Relaxed surfaces of YSnP2 (R-3m)

Miller indices refer to the conventional cell with roughly a = 4.0 Å, c = 19.4 Å. A slab's termination, or an adsorbate's site, needn't be the most stable one. Unless it was free, the lattice is the bulk crystal's, which may come from another functional.

A (0001) slab (8 P, 4 Sn and 4 Y atoms), relaxed in r2SCAN:
16
Lattice="3.9426 0 0 0 6.8287 0 0 0 28.6828" pbc="T T F"
Sn 0 0.168 8.043
P 1.971 5.774 9.365
P 0 2.257 9.561
Y 0 4.549 10.851
Y 1.971 1.144 11.037
P 1.971 3.53 12.785
P 0 6.748 12.869
Sn 0 2.292 14.276
Sn 1.971 5.675 14.407
P 1.971 1.219 15.814
P 0 4.437 15.898
Y 0 6.823 17.646
Y 1.971 3.418 17.832
P 1.971 5.71 19.122
P 0 2.193 19.318
Sn 1.971 0.97 20.639

A (0001) slab (4 P, 2 Sn and 2 Y atoms), relaxed in r2SCAN with the first 4 atoms held:
8
Lattice="3.9426 0 0 -1.9713 3.4144 0 0 0 27.0258" pbc="T T F"
Y 1.971 1.138 10.996
P 0 0 12.684
Sn 0 2.276 14.341
P 1.971 1.138 15.998
Sn 0 0 7.785
P 0 2.276 9.187
Y 0 0 17.772
P 0 2.276 19.279

A (10-14) slab (12 P, 6 Sn and 6 Y atoms), relaxed in r2SCAN:
24
Lattice="3.9426 0 0 0 8.0932 0 0 0 29.4327" pbc="T T F"
P 0 8.067 7.673
Sn 1.971 1.948 7.772
P 0 4.115 7.755
Y 1.971 6.091 7.781
P 1.971 2.093 10.447
Sn 0 4.139 10.39
Y 0 0.036 10.459
P 1.971 6.077 10.55
Y 1.971 1.918 13.303
P 0 3.955 13.284
P 0 7.992 13.308
Sn 1.971 5.938 13.36
P 1.971 1.807 16.149
Y 0 3.844 16.129
P 1.971 5.863 16.124
Sn 0 7.917 16.073
P 0 7.778 18.883
Sn 1.971 1.623 19.043
P 0 3.668 18.986
Y 1.971 5.726 18.974
P 1.971 1.646 21.678
Sn 0 3.814 21.661
Y 0 7.764 21.652
P 1.971 5.788 21.759

A (1 1 -2 12) slab (18 P, 9 Sn and 9 Y atoms), relaxed in r2SCAN with the first 12 atoms held:
36
Lattice="6.8287 0 0 2.2762 10.3416 0 0 0 28.079" pbc="T T F"
Sn 6.829 0.482 12.764
P 5.691 3.057 12.752
Y 4.552 5.653 12.764
P 3.414 8.249 12.776
P 2.276 1.554 14.027
Y 1.138 4.15 14.04
Sn 5.691 9.321 14.04
P 6.829 6.746 14.052
P 5.691 0.051 15.303
Y 4.552 2.647 15.315
P 3.414 5.243 15.327
Sn 2.276 7.818 15.315
Sn 6.716 7.066 7.777
P 5.791 9.438 7.799
P 2.233 7.613 8.954
Sn 3.382 5.25 9.103
Y 7.981 10.053 9.138
Y 4.57 8.745 10.101
P 5.611 6.169 10.225
P 1.048 0.878 10.436
Sn 6.8 3.519 10.381
P 2.247 4.564 11.444
Sn 3.307 1.894 11.526
Y 7.938 7.116 11.47
P 6.86 9.67 11.625
Sn 5.801 6.051 16.414
P 6.867 3.592 16.543
Y 1.219 1.058 16.728
P 4.804 8.969 16.674
Sn 2.215 4.326 17.654
P 3.455 2.226 17.862
Y 6.974 10.237 17.926
Y 3.098 7.277 18.144
P 4.65 9.229 18.997
P 2.674 10.081 19.27
P 8.113 8.461 19.683

A (10-17) slab (28 P, 14 Sn and 14 Y atoms), relaxed in r2SCAN:
56
Lattice="7.8851 0 0 -1.9713 10.4041 0 0 0 30.6716" pbc="T T F"
Sn 0.008 5.952 7.805
P 1.929 4.257 8.237
P 5.97 4.258 8.242
Y 3.945 2.595 8.809
Y 0.009 2.491 8.91
P 2.042 0.531 9.422
P 5.862 0.553 9.439
Sn 5.876 9.072 10.005
Sn 2.014 9.095 10.075
P 0.015 7.105 10.354
P 3.923 7.186 10.462
Y 1.998 5.183 10.842
Y 5.886 5.201 10.837
P 3.949 3.218 11.548
P -0.002 3.237 11.596
Sn 1.978 1.35 11.984
Sn 5.916 1.371 11.994
P 1.953 9.799 12.596
P 5.932 9.79 12.553
Y -0.003 7.753 13.112
Y 3.944 7.781 13.146
P 1.969 5.822 13.668
P 5.916 5.824 13.668
Sn 0.003 3.907 14.302
Sn 3.941 3.909 14.289
P 5.914 1.936 14.743
P 1.971 1.96 14.785
Y -1.961 10.403 15.318
Y 3.932 0.001 15.354
P 0.001 8.444 15.887
P 3.943 8.468 15.929
Sn 1.968 6.497 16.37
Sn 5.915 6.495 16.383
P 0.003 4.582 17.004
P 3.94 4.58 17.003
Y 5.913 2.623 17.525
Y 1.974 2.651 17.56
P 0.019 0.605 18.076
P 3.924 0.614 18.119
Sn 3.94 9.033 18.677
Sn -0.007 9.054 18.688
P 1.974 7.167 19.076
P 5.908 7.186 19.124
Y -0.026 5.222 19.83
Y 3.97 5.203 19.834
P 5.934 3.218 20.209
P 1.956 3.299 20.318
Sn -0.042 1.309 20.597
Sn 3.98 1.332 20.666
P -0.07 9.873 21.25
P 3.995 9.851 21.233
Y 1.963 7.914 21.761
Y 5.911 7.809 21.863
P 0.042 6.147 22.434
P 3.886 6.146 22.43
Sn 1.963 4.452 22.867
